Relaxed structures: Im-3m Na(110) on Pnma Ba3GeO(010)

9 cells of Na(110) on 2 of Ba3GeO(010), with [1-1-1] along [101]; the film is strained by +4.2% and −1.8% in the plane and −1.3% along its normal. The learned potential PET-MAD placed the film on the substrate, for up to three pairs of terminations. DFT then relaxed up to 6 Å on each side of the interface, with the rest of the substrate held and the rest of the film rigid, and the same atoms of each slab alone.

The interface (Ba60Ge20Na36O20), relaxed in r2SCAN+rVV10:
136
Lattice="7.5074 7.5859 0 -7.5074 7.5859 0 0 0 50.4" pbc="T T F"
O -3.362 3.684 6.628
O -3.362 11.27 6.628
Ba -2.309 9.255 6.69
Ba 5.199 9.255 6.69
Ba -1.814 5.381 6.797
Ba -1.814 12.967 6.797
Ba 2.91 3.92 8.768
Ba 2.91 11.506 8.768
Ge -0.3 3.423 8.926
Ba -6.844 7.733 8.948
Ba 0.664 7.733 8.948
Ge -0.3 11.009 8.926
Ge -3.646 7.307 9.024
Ge 3.862 7.307 9.024
Ba -1.664 5.399 11.155
Ba -2.174 9.232 11.18
Ba 5.333 9.232 11.18
Ba -1.664 12.985 11.155
O -7.45 7.572 11.51
O 0.057 7.572 11.51
O 3.684 3.782 11.604
O 3.684 11.368 11.604
Ba 1.61 2.164 12
Ba -5.364 5.957 12
Ba 2.143 5.957 12
Ba 1.61 9.75 12
Ba -3.212 3.687 14.273
Ge 0.071 4.029 14.273
Ba -0.542 7.48 14.273
Ba 6.965 7.48 14.273
Ge -3.825 7.822 14.273
Ge 3.682 7.822 14.273
Ba -3.212 11.273 14.273
Ge 0.071 11.615 14.273
Ba 1.61 2.164 16.545
Ba -5.364 5.957 16.545
Ba 2.143 5.957 16.545
Ba 1.61 9.75 16.545
O 0 0 16.948
O -3.754 3.793 16.948
O 3.754 3.793 16.948
O 0 7.586 16.948
Ba -1.611 5.422 17.351
Ba -2.143 9.215 17.351
Ba 5.364 9.215 17.351
Ba -1.611 13.008 17.351
Ge -0.071 3.557 19.623
Ba 3.212 3.899 19.623
Ge -3.683 7.35 19.623
Ge 3.825 7.35 19.623
Ba -6.965 7.692 19.623
Ba 0.542 7.692 19.623
Ge -0.071 11.143 19.623
Ba 3.212 11.485 19.623
Ba -1.611 5.422 21.896
Ba -2.143 9.215 21.896
Ba 5.364 9.215 21.896
Ba -1.611 13.008 21.896
O 0 0 22.299
O -3.754 3.793 22.299
O 3.754 3.793 22.299
O 0 7.586 22.299
Ba 1.61 2.164 22.701
Ba -5.364 5.957 22.701
Ba 2.143 5.957 22.701
Ba 1.61 9.75 22.701
Ba -3.212 3.687 24.974
Ge 0.071 4.029 24.974
Ba -0.542 7.48 24.974
Ba 6.965 7.48 24.974
Ge -3.825 7.822 24.974
Ge 3.682 7.822 24.974
Ba -3.212 11.273 24.974
Ge 0.071 11.615 24.974
Ba 1.61 2.164 27.246
Ba -5.364 5.957 27.246
Ba 2.143 5.957 27.246
Ba 1.61 9.75 27.246
O 3.717 3.813 27.643
O 3.716 11.36 27.633
O 0.064 7.587 27.75
O -7.476 7.587 27.756
Ba -2.112 9.264 28.039
Ba -1.627 5.431 28.055
Ba 5.379 9.245 28.113
Ba -1.631 13.031 28.104
Ge -3.691 7.308 30.073
Ba 3.034 3.993 30.306
Ge 3.873 7.341 30.324
Ba 2.983 11.49 30.278
Ge -0.286 3.528 30.411
Ba -6.891 7.678 30.403
Ba 0.637 7.675 30.388
Ge -0.324 11.094 30.425
Ba -2.165 5.473 32.472
Ba -2.481 9.194 32.463
Ba 5.097 9.315 32.712
O -3.785 11.189 32.792
O 3.682 11.263 32.763
Ba -2.067 12.944 32.755
Na 1.381 3.262 33.028
Na 1.34 10.879 33.017
Na 2.092 7.019 34.33
Na -6.306 7.522 34.859
Na 3.346 11.514 35.111
Na -3.945 10.967 35.182
Na -0.198 9.181 35.604
Na -0.178 4.646 35.749
Na -2.923 7.102 35.984
Na 5.638 8.295 36.978
Na -0.782 12.145 37.187
Na 3.282 5.644 37.82
Na 1.123 2.568 37.931
Na 2.363 9.675 37.951
Na -5.56 6.395 38.104
Na -2.493 4.397 38.187
Na 0.001 7.016 38.204
Na -2.876 9.389 38.188
Na -1.989 2.543 40.811
Na 0.514 5.072 40.811
Na -2.823 6.757 40.811
Na 3.016 7.6 40.811
Na -6.16 8.443 40.811
Na -0.32 9.286 40.811
Na -3.657 10.972 40.811
Na 2.182 11.815 40.811
Na -1.155 13.5 40.811
Na 0.931 2.968 43.729
Na -2.406 4.654 43.729
Na 3.434 5.497 43.729
Na -5.742 6.34 43.729
Na 0.097 7.183 43.729
Na 5.936 8.026 43.729
Na -3.24 8.869 43.729
Na 2.599 9.711 43.729
Na -0.737 11.397 43.729

The strained slab of Im-3m Na(110) alone (Na36), relaxed in r2SCAN+rVV10:
36
Lattice="7.5074 7.5859 0 -7.5074 7.5859 0 0 0 22.4" pbc="T T F"
Na -1.976 2.55 6.849
Na -3.647 10.973 6.849
Na 0.518 5.08 6.859
Na -2.813 6.767 6.855
Na 3.026 7.604 6.85
Na -6.149 8.441 6.861
Na -0.304 9.297 6.864
Na 2.196 11.821 6.856
Na -1.141 13.495 6.859
Na 0.938 2.972 9.717
Na -2.404 4.657 9.712
Na 3.441 5.501 9.714
Na -5.734 6.339 9.717
Na 0.098 7.185 9.722
Na 5.945 8.03 9.713
Na -3.234 8.874 9.716
Na 2.604 9.71 9.712
Na -0.728 11.402 9.721
Na -1.994 2.547 12.633
Na 0.508 5.076 12.633
Na -2.828 6.761 12.633
Na 3.011 7.604 12.633
Na -6.165 8.447 12.633
Na -0.326 9.29 12.633
Na -3.663 10.976 12.633
Na 2.176 11.819 12.633
Na -1.16 13.505 12.633
Na 0.925 2.973 15.551
Na -2.411 4.658 15.551
Na 3.428 5.501 15.551
Na -5.748 6.344 15.551
Na 0.091 7.187 15.551
Na 5.93 8.03 15.551
Na -3.245 8.873 15.551
Na 2.594 9.716 15.551
Na -0.743 11.401 15.551
